Relaxed structures: amorphous SiO2/HfO2 with an oxide layer of 50% Tc and 50% Ti

Each slab has the added oxide between SiO2 below and HfO2 above. Learned potentials melted, quenched and relaxed it. DFT then relaxed only its middle, for up to 12 steps.

A slab (Hf24O118Si24Tc4Ti4), relaxed in r2SCAN:
174
Lattice="10.5 0 0 0 10.5 0 0 0 31" pbc="T T F"
O 2.996 5.014 5.216
O 5.366 3.873 5.617
O 5.246 6.572 5.557
Si 4.455 5.193 5.919
O 0.257 4.085 6.18
O 7.318 8.254 6.151
Si 1.819 4.564 6.284
O 7.016 1.911 6.356
O 10.146 8.079 6.505
Si 5.887 7.631 6.641
O 3.101 0.407 6.737
O 2.465 3.141 6.805
Si 5.922 2.995 6.877
O 1.563 6.036 6.947
O 4.772 8.794 6.894
Si 8.675 8.676 6.989
O 8.685 10.321 7.038
O 2.119 8.527 7.323
Si 8.118 1.306 7.39
Si 0.922 7.451 7.386
Si 3.167 1.871 7.485
O 9.255 2.443 7.501
Si 3.418 9.474 7.47
O 4.739 2.2 7.633
Si 10.026 3.853 7.634
O 4.248 5.209 7.577
O 6.521 4.073 7.968
O 9.201 5.213 8.034
O 6.17 6.789 8.015
O 8.483 7.932 8.415
Si 5.619 5.339 8.487
O 7.323 1.287 8.804
O 0.644 3.569 8.788
O 2.486 1.594 8.941
Si 9.276 6.598 8.933
O 0.328 7.123 8.88
O 3.622 9.763 9.073
Si 3.058 0.466 10.009
O 9.791 1.496 10.05
O 5.418 5.307 10.054
Si 8.203 1.145 10.195
Si 10.408 3.012 10.162
O 8.8 6.211 10.375
O 2.682 7.215 10.434
O 8.337 9.995 10.39
O 8.933 3.71 10.501
O 4.348 0.882 10.967
O 1.867 0.103 11.065
O 7.079 7.749 11.279
O 0.926 3.328 11.351
Si 8.617 5.019 11.433
O 7.49 1.533 11.602
O 9.794 8.006 11.614
Si 5.528 5.474 11.66
Tc 8.328 8.765 11.677
O 7.143 5.297 12.009
Ti 2.799 7.088 12.046
O 4.891 4.113 12.302
O 4.722 6.709 12.262
Si 4.642 0.515 12.52
Si 0.819 4.396 12.598
O 9.78 4.998 12.555
O 1.908 5.524 12.605
Si 1.878 10.065 12.629
O 1.611 8.507 12.77
O 5.895 9.973 12.793
O 3.404 10.234 13.137
Si 7.871 1.892 13.169
O 9.451 2.053 13.196
O 4.88 1.81 13.453
O 7.071 3.217 13.537
O 8.213 9.071 13.451
O 0.977 0.566 13.584
Si 5.444 3.316 13.563
O 1.071 3.359 13.872
Si 0.283 1.926 14.108
Si 6.853 9.828 14.108
O 7.465 0.805 14.316
O 5.106 4.005 14.989
O 10.487 5.409 15.214
O 6.401 8.989 15.367
O 3.104 0.438 15.625
O 10.473 2.176 15.689
O 5.818 6.295 15.74
O 7.68 4.1 16
Ti 0.483 3.948 16.124
O 1.887 7.201 16.444
O 2.224 3.874 16.529
Tc 6.158 4.611 16.457
Hf 10.464 6.796 16.605
O 8.585 7.538 16.57
Ti 6.817 7.651 16.674
O 5.397 0.632 17.022
Tc 3.752 0.35 17.155
O 5.416 3.357 17.445
O 0.062 5.179 17.712
O 3.433 9.211 17.75
O 6.638 5.686 17.911
Hf 3.148 7.163 17.908
O 3.017 1.692 18.015
O 4.028 5.368 18.009
Ti 3.175 3.665 18.075
O 0.326 8.541 18.138
O 6.185 8.411 18.164
O 1.914 3.929 19.32
O 1.943 6.762 19.361
O 9.364 10.157 19.543
O 1.463 10.381 19.583
O 6.827 0.289 19.744
Hf 5.514 5.289 19.709
O 4.412 7.277 19.725
O 4.322 0.155 19.842
O 4.289 3.411 19.755
O 9.669 3.702 19.752
Tc 0.258 9.128 19.753
Hf 0.335 5.261 19.88
O 9.942 7.194 19.944
Hf 5.639 9.03 20.024
O 6.769 3.701 20.094
Hf 5.692 1.888 20.282
O 6.915 6.404 20.502
Hf 8.471 3.434 21.248
Hf 2.985 7.028 21.235
O 1.705 8.705 21.19
Hf 2.865 0.107 21.272
Hf 8.241 0.184 21.285
O 1.893 1.825 21.321
Hf 2.853 3.525 21.273
Hf 8.447 7.223 21.322
O 7.138 8.872 21.367
O 1.712 5.296 21.472
O 4.353 5.348 21.574
O 7.062 1.827 21.706
O 9.548 1.758 21.73
O 9.393 5.339 21.712
O 4.268 8.835 21.732
O 9.683 9.006 21.669
O 4.36 1.847 21.795
O 3.171 0.105 23.392
O 8.422 0.105 23.381
O 3.172 3.583 23.39
O 8.423 3.582 23.382
O 3.185 7.093 23.387
O 8.436 7.093 23.377
O 0.452 0.096 23.587
O 5.7 0.095 23.586
O 0.453 3.589 23.588
O 5.701 3.589 23.586
O 0.463 7.092 23.578
O 5.711 7.093 23.574
Hf 4.584 1.843 23.877
Hf 9.836 1.841 23.871
Hf 4.596 5.341 23.868
Hf 9.849 5.34 23.864
Hf 4.596 8.843 23.87
Hf 9.848 8.842 23.862
Hf 1.926 0.093 24.978
Hf 7.179 0.094 24.97
Hf 1.928 3.588 24.977
Hf 7.179 3.588 24.97
Hf 1.934 7.091 24.971
Hf 7.186 7.092 24.962
O 8.473 1.843 25.35
O 3.23 5.341 25.341
O 8.48 5.341 25.332
O 3.23 8.844 25.342
O 8.481 8.845 25.331
O 0.778 1.841 25.4
O 3.222 1.844 25.359
O 6.031 1.843 25.399
O 0.789 5.345 25.395
O 6.041 5.346 25.391
O 0.788 8.839 25.393
O 6.042 8.84 25.392

A slab (Hf24O118Si24Tc4Ti4), relaxed in r2SCAN:
174
Lattice="10.5 0 0 0 10.5 0 0 0 31" pbc="T T F"
O 10.183 8.895 5.291
O 0.717 1.18 5.515
O 10.373 3.712 5.64
O 9.416 6.224 5.563
O 7.665 4.291 5.912
O 4.187 0.811 6.009
Si 0.645 10.102 5.987
O 5.076 3.48 6.054
Si 9.2 7.764 6.057
O 7.568 8.087 6.111
O 2.205 9.547 6.142
O 2.51 2.918 6.191
Si 9.216 4.729 6.216
Si 0.905 2.618 6.317
O 4.89 8.663 6.464
Si 3.995 2.358 6.583
O 5.842 6.102 6.622
Si 6.223 4.49 6.66
Si 3.746 9.859 6.683
Si 6.169 7.696 6.92
O 10.27 10.38 7.32
O 9.73 7.758 7.592
O 9.373 4.705 7.846
O 0.59 2.769 7.937
O 4.166 2.169 8.203
O 6.368 3.982 8.188
Si 9.988 9.17 8.334
O 3.679 10.112 8.303
O 6.127 0.39 8.485
O 6.428 7.874 8.543
O 3.763 4.876 8.735
Si 10.389 3.931 8.859
Si 4.596 0.791 8.966
O 0.977 9.071 8.954
O 8.571 9.499 9.011
Si 5.307 4.604 9.289
O 1.046 4.955 9.277
Si 7.185 10.163 9.534
Si 2.544 5.374 9.688
O 2.533 6.999 9.762
O 5.797 5.988 9.854
O 9.657 3.291 10.139
Si 6.453 7.475 10.217
Si 1.476 8.134 10.224
O 8.067 7.13 10.388
O 4.35 0.877 10.538
O 7.697 0.915 10.519
O 6.421 9.163 10.531
O 5.152 3.631 10.606
O 0.128 7.406 10.747
O 2.761 4.663 11.139
Si 9.25 6.924 11.37
O 2.106 8.898 11.517
Si 9.201 3.798 11.577
Si 4.091 4.009 11.8
O 9.361 5.347 11.79
O 5.946 7.261 11.837
Si 7.394 1.542 11.938
O 7.793 3.123 11.964
O 0.724 0.552 12.121
Si 4.427 1.124 12.124
O 3.746 2.562 12.491
O 5.988 1.239 12.6
O 10.279 3.118 12.7
O 4.648 5.107 12.831
O 9.143 7.594 12.882
Si 2.914 8.996 12.929
O 3.769 10.38 12.89
O 8.568 0.934 13.048
Si 5.069 6.683 13.013
Tc 10.292 1.404 13.196
O 3.761 7.659 13.187
O 1.076 6.28 13.745
Tc 10.009 6.641 14.218
O 1.928 9.203 14.24
O 5.882 6.677 14.407
O 0.392 1.235 14.722
O 9.229 5.212 14.655
O 10.068 7.645 15.569
O 1.454 3.685 15.727
Si 2.055 9.305 15.864
Ti 6.09 6.598 16.193
O 8.882 2.678 16.428
O 3.392 10.043 16.434
O 2.352 7.844 16.596
O 0.734 9.964 16.566
O 7.777 6.486 16.704
O 5.484 8.186 16.872
O 5.215 5.321 17.08
O 3.116 2.36 17.447
Tc 1.817 3.53 17.354
O 0.362 5.529 17.479
O 6.656 1.857 17.7
Ti 3.999 8.714 17.651
O 9.011 0.484 17.876
Tc 8.346 2.114 17.914
Hf 9.098 6.05 18.036
O 2.627 4.933 18.131
O 0.537 2.828 18.206
Hf 1.62 6.931 18.323
O 10.087 7.967 18.341
Ti 0.099 9.727 18.272
O 8.451 4.09 18.47
Hf 4.632 1.554 18.825
O 3.661 7.142 18.816
O 1.811 9.192 18.877
O 4.591 9.911 18.924
Hf 4.693 5.252 18.973
O 5.042 3.353 19.277
O 8.682 2.129 19.816
O 6.255 6.026 19.846
O 0.147 0.29 19.932
O 9.317 5.919 20.062
O 6.057 0.979 20.191
O 3.231 1.446 20.329
O 1.399 6.856 20.274
Ti 8.844 4.056 20.408
O 3.16 4.7 20.852
Hf 5.21 9.7 20.912
Hf 1.792 9.887 20.866
O 6.646 8.47 21.224
O 10.317 3.405 21.289
O 3.442 8.677 21.286
O 7.42 3.803 21.431
Hf 9.99 1.475 21.525
Hf 2.961 6.594 21.67
Hf 6.643 6.589 21.703
Hf 10.276 6.929 21.726
O 0.455 8.777 21.741
Hf 3.109 2.872 21.812
Hf 6.513 2.036 21.879
O 1.372 0.924 22.209
O 4.885 3.131 22.22
O 8.255 0.898 22.285
O 4.823 6.123 22.33
O 5.025 0.461 22.396
O 1.272 5.841 22.435
O 8.466 6.133 22.365
O 3.077 1.928 23.975
O 6.576 1.925 23.975
O 10.083 1.93 23.976
O 3.076 7.177 23.973
O 6.58 7.174 23.971
O 10.088 7.179 23.974
O 3.074 4.65 24.172
O 6.576 4.647 24.168
O 10.077 4.65 24.168
O 3.078 9.9 24.174
O 6.577 9.898 24.169
O 10.079 9.9 24.173
Hf 1.328 0.515 24.461
Hf 4.827 0.514 24.46
Hf 8.327 0.512 24.46
Hf 1.326 5.767 24.457
Hf 4.824 5.762 24.453
Hf 8.326 5.762 24.456
Hf 3.073 3.177 25.56
Hf 6.574 3.176 25.56
Hf 10.077 3.179 25.56
Hf 3.078 8.426 25.56
Hf 6.577 8.424 25.558
Hf 10.08 8.428 25.562
O 1.327 1.885 25.933
O 4.825 1.88 25.933
O 8.323 1.881 25.931
O 1.327 7.133 25.934
O 4.828 7.129 25.927
O 8.328 7.131 25.927
O 1.323 4.328 25.987
O 4.825 4.322 25.981
O 8.325 4.323 25.982
O 1.329 9.576 25.99
O 4.829 9.57 25.985
O 8.325 9.572 25.986

A slab (Hf24O118Si24Tc4Ti4), relaxed in r2SCAN:
174
Lattice="10.5 0 0 0 10.5 0 0 0 31" pbc="T T F"
O 1.71 0.561 5.366
O 2.025 3.406 5.493
O 9.518 6.581 5.745
O 8.828 3.955 5.804
O 2.77 6.049 5.755
O 10.242 9.147 5.839
O 4.935 7.755 5.869
O 2.35 8.626 5.873
Si 1.447 2 6.086
O 10.325 1.927 6.209
Si 1.227 9.735 6.209
O 7.623 1.511 6.314
Si 3.375 7.465 6.324
O 7.717 8.217 6.42
Si 2.111 4.739 6.469
Si 9.323 7.994 6.528
Si 8.882 2.516 6.581
Si 9.522 5.212 6.588
Si 6.15 8.318 6.84
O 5.924 9.937 6.932
O 0.576 4.932 6.968
Si 6.875 0.625 7.48
O 2.175 1.933 7.544
O 3.033 4.495 7.765
O 1.116 10.161 7.798
O 3.365 7.484 7.949
O 8.635 5.38 7.955
O 9.944 7.774 8.034
O 8.842 2.826 8.179
O 5.944 7.46 8.22
O 8.086 10.448 8.325
O 5.98 1.523 8.472
Si 1.67 0.915 8.696
Si 8.258 4.146 8.931
Si 4.543 7.228 9.039
O 6.67 3.954 9.154
Si 3.381 4.426 9.332
Si 5.799 2.66 9.6
O 4.271 3.117 9.639
Si 10.273 8.028 9.591
O 2.793 0.315 9.687
O 0.761 1.861 9.696
O 4.239 5.766 9.688
O 9.922 9.575 9.933
Si 8.491 10.29 9.871
O 2.038 4.17 10.216
O 1.292 7.828 10.171
O 4.59 8.321 10.208
O 8.92 4.307 10.367
O 9.342 7.096 10.555
O 7.392 9.364 10.636
O 8.584 1.2 10.654
Si 1.33 2.862 10.882
O 6.204 2.108 11.074
Si 2.677 0.39 11.314
Si 1.587 8.241 11.746
Si 7.556 1.629 11.846
O 2.35 1.913 11.75
Si 4.401 8.714 11.757
O 0.225 3.399 11.932
Si 9.241 4.045 11.915
O 1.521 9.871 11.856
O 4.069 10.305 11.885
Si 9.415 7.057 12.186
O 3.094 7.849 12.238
Si 7.23 9.21 12.256
O 8.209 2.947 12.565
O 3.77 4.388 12.631
O 0.415 7.543 12.626
O 5.786 8.527 12.571
O 9.164 5.504 12.66
O 7.35 0.282 12.765
O 8.347 8.14 12.787
O 5.051 2.21 13.728
Tc 4.497 3.769 14.006
O 5.866 4.797 14.46
O 1.728 5.634 14.563
O 0.425 10.42 14.966
O 2.753 8.994 15.213
O 3.403 3.718 15.357
O 7.066 9.626 15.361
O 10.008 6.667 15.629
O 2.778 1.313 15.716
Tc 1.875 10.296 15.802
Tc 0.753 5.583 15.917
O 7.336 6.853 15.895
O 7.67 3.023 16.132
O 0.058 3.921 16.147
Hf 6.651 4.902 16.398
Tc 7.204 8.473 16.581
O 5.428 3.219 17.06
Hf 3.584 2.499 17.249
Ti 6.652 1.752 17.316
Ti 9.182 3.191 17.285
O 1.614 6.139 17.306
O 5.206 0.666 17.369
O 5.346 5.718 17.52
O 5.792 8.536 17.486
O 1.589 10.18 17.499
O 8.537 8.974 17.593
O 8.273 4.849 17.666
O 8.567 1.391 17.754
O 2.458 3.823 18.036
O 9.854 3.531 18.987
O 3.392 1.509 19.14
O 6.494 1.869 19.138
O 0.17 9.113 19.283
Hf 9.014 10.344 19.348
Hf 1.992 5.33 19.418
O 0.036 6.161 19.448
O 3.468 6.803 19.405
O 7.15 6.83 19.377
O 3.526 9.419 19.359
Hf 5.164 0.13 19.536
O 0.123 1.179 19.485
Hf 5.31 5.724 19.489
O 7.01 9.836 19.551
Hf 8.666 5.266 19.721
Hf 1.759 10.348 19.691
O 6.733 4.359 20.033
O 3.934 4.343 20.158
O 1.446 3.664 20.648
Ti 10.374 2.616 20.693
Hf 0.084 7.724 20.821
Hf 3.276 2.632 20.868
Hf 7.127 2.619 20.897
Ti 3.57 8.036 20.861
Hf 7.039 8.156 20.878
O 8.893 9.034 20.968
O 8.667 1.267 21.064
O 1.863 8.926 21.141
O 5.172 9.149 21.074
O 5.182 1.512 21.227
O 8.895 3.763 21.168
O 1.845 1.184 21.305
O 1.79 6.424 21.284
O 8.774 6.552 21.327
O 5.265 6.704 21.298
O 3.501 2.458 22.936
O 7.002 2.465 22.941
O 10.495 2.462 22.93
O 0 7.708 22.926
O 3.51 7.706 22.931
O 7.017 7.713 22.935
O 0.005 5.179 23.128
O 3.507 5.179 23.132
O 7.006 5.185 23.138
O 0.003 10.434 23.12
O 3.508 10.431 23.123
O 7.007 10.435 23.13
Hf 1.754 1.046 23.409
Hf 5.257 1.049 23.422
Hf 8.754 1.053 23.415
Hf 1.756 6.292 23.413
Hf 5.257 6.297 23.42
Hf 8.759 6.301 23.417
Hf 0.002 3.709 24.519
Hf 3.502 3.708 24.523
Hf 7.003 3.715 24.528
Hf 0.007 8.961 24.51
Hf 3.508 8.96 24.514
Hf 7.012 8.963 24.52
O 1.747 2.412 24.884
O 5.249 2.415 24.897
O 8.755 2.42 24.893
O 1.754 4.856 24.947
O 8.756 4.863 24.948
O 1.756 7.665 24.879
O 5.262 7.665 24.89
O 8.766 7.669 24.892
O 1.757 10.106 24.934
O 5.257 10.106 24.944
O 8.759 10.113 24.941
O 5.251 4.858 24.952

A slab (Hf24O118Si24Tc4Ti4), relaxed in r2SCAN:
174
Lattice="10.5 0 0 0 10.5 0 0 0 31" pbc="T T F"
O 8.546 9.016 5.4
O 9.991 1.163 5.597
O 8.214 6.169 5.63
O 1.482 3.083 6.026
O 9.409 3.753 6.043
O 6.736 4.058 6.226
Si 7.879 7.685 6.164
Si 9.007 10.452 6.152
O 2.165 5.665 6.309
O 6.249 7.796 6.319
O 7.59 0.715 6.369
Si 10.462 2.546 6.386
Si 8.198 4.75 6.473
O 4.088 3.887 6.646
O 3.49 7.952 6.613
Si 2.477 4.132 6.794
O 5.176 10.099 6.835
Si 4.969 8.501 7.057
Si 2.273 7.023 7.207
Si 5.566 3.624 7.274
O 0.841 7.789 7.256
Si 6.334 0.602 7.387
O 9.816 9.944 7.477
O 5.664 2.043 7.587
O 8.616 7.689 7.601
O 10.492 2.224 7.969
Si 10.016 8.405 7.978
O 8.33 4.993 8.09
O 2.137 4.033 8.379
O 4.992 8.235 8.646
O 5.89 4.426 8.673
O 2.608 6.528 8.732
O 6.987 0.029 8.752
Si 7.31 4.896 9.354
Si 10.418 1.768 9.489
Si 3.642 7.666 9.52
O 10.192 8.386 9.547
O 0.976 0.547 9.679
Si 1.302 4.358 9.746
O 2.624 8.92 9.69
O 0.235 5.503 9.767
O 8.864 1.469 9.919
Si 7.625 0.419 10.184
O 7.391 6.294 10.175
O 0.523 2.988 10.355
O 7.615 3.761 10.487
Si 1.928 10.089 10.56
O 2.556 4.467 10.833
O 6.226 0.818 10.996
O 4.22 7.247 10.998
Si 9.815 8.832 11.026
O 8.462 9.777 10.988
O 3.243 0.436 11.11
O 0.775 9.409 11.583
Si 4.784 0.437 11.739
Si 7.869 6.718 11.681
O 9.23 7.572 11.855
Si 7.784 3.874 12.073
O 6.58 7.437 12.317
Si 5.021 7.845 12.318
O 4.96 9.45 12.299
Si 2.616 4.585 12.402
O 9.059 2.899 12.529
O 8.162 5.357 12.53
O 4.658 1.518 12.931
O 6.539 3.322 12.888
O 1.509 3.442 13.036
O 4.037 4.115 12.986
O 2.072 5.961 12.982
O 0.316 0.903 13.243
Tc 0.051 2.532 13.435
Si 5.075 2.968 13.465
O 4.393 7.368 13.744
Ti 2.167 7.062 14.434
O 2.373 9.071 14.49
O 2.55 1.363 14.825
O 10.222 2.798 15.038
O 5.14 2.967 15.073
O 0.623 6.936 15.263
O 6.644 8.153 15.54
Ti 5.158 7.066 15.56
Tc 2.323 10.409 15.63
O 5.949 5.372 15.654
O 3.166 6.326 15.704
O 0.722 10.436 16.349
O 8.195 10.28 16.471
O 7.215 2.664 16.603
Tc 5.88 3.82 16.602
Si 7.574 8.782 16.725
O 9.412 4.986 16.826
O 3.547 10.258 16.754
O 8.962 7.977 17.007
Hf 10.398 6.631 17.135
O 4.613 7.438 17.219
Ti 9.686 0.051 17.499
O 4.528 3.526 17.522
O 1.609 8.127 17.622
O 9.666 1.766 17.65
O 1.619 5.487 17.747
Ti 2.866 6.861 17.657
Hf 8.77 3.517 17.903
O 6.849 4.648 18.035
O 6.714 8.857 18.068
O 10.116 9.862 19.178
O 10.107 3.923 19.35
O 0.039 6.843 19.42
O 5.229 0.548 19.555
O 2.707 6.877 19.629
O 2.549 10.095 19.591
O 7.804 2.901 19.743
O 2.577 3.6 19.654
O 5.42 6.741 19.74
O 7.889 6.718 19.811
Hf 1.295 8.616 19.81
O 7.593 0.119 19.928
Hf 1.307 5.071 19.851
Hf 6.668 8.385 19.943
O 5.444 3.149 19.991
Hf 6.54 5.08 20.111
Tc 6.402 1.558 20.401
Hf 3.712 10.328 21.139
O 10.31 1.565 21.219
Hf 9.344 3.29 21.223
Hf 3.72 3.427 21.207
Hf 9.337 6.838 21.21
Hf 4.007 6.881 21.239
O 5.08 8.757 21.164
Hf 9.287 10.384 21.177
O 10.443 8.629 21.368
O 5.063 5.076 21.493
O 10.445 5.104 21.475
O 7.866 4.959 21.648
O 7.913 8.583 21.62
O 2.854 1.612 21.691
O 2.572 5.191 21.656
O 2.584 8.561 21.651
O 5.431 1.414 21.843
O 7.845 1.62 21.76
O 3.78 3.339 23.343
O 9.03 3.34 23.35
O 3.782 6.838 23.341
O 9.033 6.836 23.348
O 3.781 10.335 23.341
O 9.034 10.337 23.35
O 1.252 3.342 23.538
O 6.505 3.343 23.541
O 1.255 6.841 23.54
O 6.506 6.843 23.542
O 1.254 10.342 23.54
O 6.506 10.344 23.54
Hf 2.368 1.593 23.825
Hf 7.62 1.593 23.832
Hf 2.369 5.092 23.826
Hf 7.621 5.093 23.834
Hf 2.37 8.592 23.826
Hf 7.622 8.593 23.833
Hf 5.033 3.342 24.927
Hf 10.286 3.341 24.932
Hf 5.033 6.842 24.927
Hf 10.285 6.841 24.932
Hf 5.033 10.341 24.926
Hf 10.286 10.341 24.933
O 3.738 1.59 25.296
O 8.99 1.593 25.305
O 3.74 5.093 25.297
O 8.991 5.093 25.308
O 3.74 8.59 25.299
O 8.992 8.589 25.307
O 0.931 1.593 25.354
O 6.179 1.592 25.354
O 0.933 5.091 25.352
O 6.18 5.091 25.355
O 0.932 8.593 25.352
O 6.18 8.594 25.354

A slab (Hf24O118Si24Tc4Ti4), relaxed in r2SCAN:
174
Lattice="10.5 0 0 0 10.5 0 0 0 31" pbc="T T F"
O 1.194 2.421 5.312
O 9.444 0.815 5.671
O 3.773 2.955 5.737
O 1.853 4.984 5.694
O 1.628 7.661 5.79
O 5.391 8.342 5.946
Si 2.246 3.444 6.03
O 3.962 6.274 6.016
O 7.312 9.922 5.971
O 5.031 0.62 6.086
Si 0.433 1.247 6.134
O 1.341 10.381 6.091
O 9.752 8.802 6.26
Si 2.404 6.354 6.385
O 6.418 5.698 6.517
Si 0.856 8.887 6.528
Si 8.786 10.09 6.523
Si 4.861 2.137 6.644
Si 5.823 9.786 6.559
O 6.269 3.005 6.656
Si 5.295 6.881 6.659
Si 6.443 4.4 7.509
O 0.125 1.775 7.637
O 2.088 3.343 7.628
O 2.34 6.485 8.014
O 1.108 8.76 8.126
O 8.699 10.322 8.139
O 4.353 1.982 8.195
O 5.719 9.681 8.188
O 5.27 7.155 8.261
O 5.158 4.375 8.505
O 7.704 4.504 8.54
Si 0.986 2.712 8.617
Si 1.553 7.498 9.027
Si 5.941 8.342 9.117
Si 4.453 3.158 9.31
O 0.121 3.906 9.264
O 7.572 8.207 9.266
Si 8.4 9.593 9.54
O 0.312 6.622 9.552
O 1.566 1.719 9.736
O 3.102 3.842 9.879
Si 7.712 4.605 10.175
Si 0.076 5.192 10.251
O 2.389 8.075 10.284
O 9.776 9.412 10.379
O 5.194 2.546 10.635
O 5.255 8.339 10.562
O 7.429 10.43 10.559
O 6.368 5.383 10.713
O 7.689 3.114 10.831
O 9.047 5.3 10.759
Si 1.761 1.374 11.293
O 2.713 0.062 11.354
Si 2.641 4.144 11.401
O 1.238 4.971 11.377
Si 2.411 8.984 11.632
Si 6.408 2.689 11.729
O 0.315 0.932 11.889
Si 10.189 9.936 11.865
O 3.842 5.031 12.016
O 2.361 2.675 12.072
Si 5.458 5.276 12.085
Si 5.19 8.209 12.18
Si 7.299 10.393 12.187
O 0.907 8.93 12.32
O 6.735 1.359 12.579
O 3.631 8.472 12.566
O 5.613 6.745 12.745
O 6.247 9.299 12.745
O 6.04 3.908 12.766
O 8.81 10.024 12.754
O 9.232 7.125 14.307
O 1.423 6.881 14.551
O 9.637 2.161 14.664
O 0.168 9.425 15.006
Tc 0.073 7.661 15.147
O 7.516 0.114 15.47
Hf 9.534 0.525 15.802
O 0.985 4.039 15.79
O 3.683 4.352 15.894
Ti 9.633 3.349 16.015
O 8.604 4.814 16.131
O 3.534 7.906 16.133
O 4.81 0.055 16.198
O 5.995 2.392 16.38
Tc 6.273 0.761 16.594
Tc 2.33 4.406 16.856
O 10.385 7.314 16.865
O 0.446 1.476 17.005
O 8.604 1.99 17.01
O 2.096 5.955 17.505
O 5.8 8.469 17.542
O 9.415 9.807 17.532
Tc 4.36 7.596 17.571
O 4.846 5.98 17.662
Ti 8.426 5.089 17.975
O 9.989 3.868 18.058
O 6.691 0.349 18.249
O 2.479 3.341 18.249
Ti 9.979 2.067 18.42
O 7.201 3.962 18.398
O 8.162 6.99 18.37
Ti 9.544 8.338 18.437
O 3.358 8.026 19.045
O 0.465 8.297 19.728
O 8.637 1.732 19.848
O 0.681 2.08 19.958
O 8.565 8.942 19.975
O 8.559 5.266 20.099
O 0.734 5.368 20.149
O 3.216 5.343 20.157
O 6.059 5.418 20.236
O 6.084 8.818 20.228
Hf 7.238 0.111 20.333
O 6.051 1.861 20.271
Hf 1.932 3.709 20.324
Hf 2.038 7.004 20.318
Hf 7.233 3.599 20.426
Hf 7.323 7.094 20.415
O 3.656 0.059 21.324
O 3.494 3.282 21.478
Hf 9.974 1.735 21.624
Hf 4.665 5.376 21.619
Hf 10.018 8.904 21.608
Hf 4.681 1.697 21.712
Hf 9.874 5.306 21.658
O 3.503 7.276 21.705
Hf 4.696 8.909 21.672
O 8.716 0.1 21.782
O 8.775 3.479 21.811
O 8.784 7.131 21.801
O 0.701 0.046 22.089
O 6.1 0.069 22.135
O 0.816 3.62 22.086
O 5.979 3.671 22.119
O 6.026 7.063 22.127
O 0.835 7.159 22.073
O 4.883 1.844 23.761
O 10.133 1.845 23.76
O 4.882 5.347 23.76
O 10.132 5.347 23.758
O 4.882 8.845 23.759
O 10.132 8.848 23.758
O 2.161 1.838 23.956
O 7.41 1.84 23.957
O 2.16 5.337 23.955
O 7.411 5.338 23.958
O 2.16 8.838 23.955
O 7.41 8.838 23.955
Hf 1.047 0.088 24.244
Hf 6.297 0.088 24.243
Hf 1.048 3.588 24.244
Hf 6.298 3.59 24.245
Hf 1.048 7.089 24.242
Hf 6.298 7.088 24.244
Hf 3.633 1.837 25.346
Hf 8.884 1.839 25.345
Hf 3.633 5.338 25.345
Hf 8.884 5.338 25.344
Hf 3.634 8.837 25.344
Hf 8.884 8.838 25.344
O 4.929 0.09 25.716
O 10.179 0.093 25.717
O 4.928 3.592 25.717
O 10.179 3.594 25.714
O 4.929 7.093 25.717
O 10.179 7.093 25.715
O 2.488 0.087 25.77
O 7.739 0.088 25.768
O 2.487 3.587 25.77
O 7.738 3.588 25.772
O 2.488 7.087 25.768
O 7.739 7.088 25.769
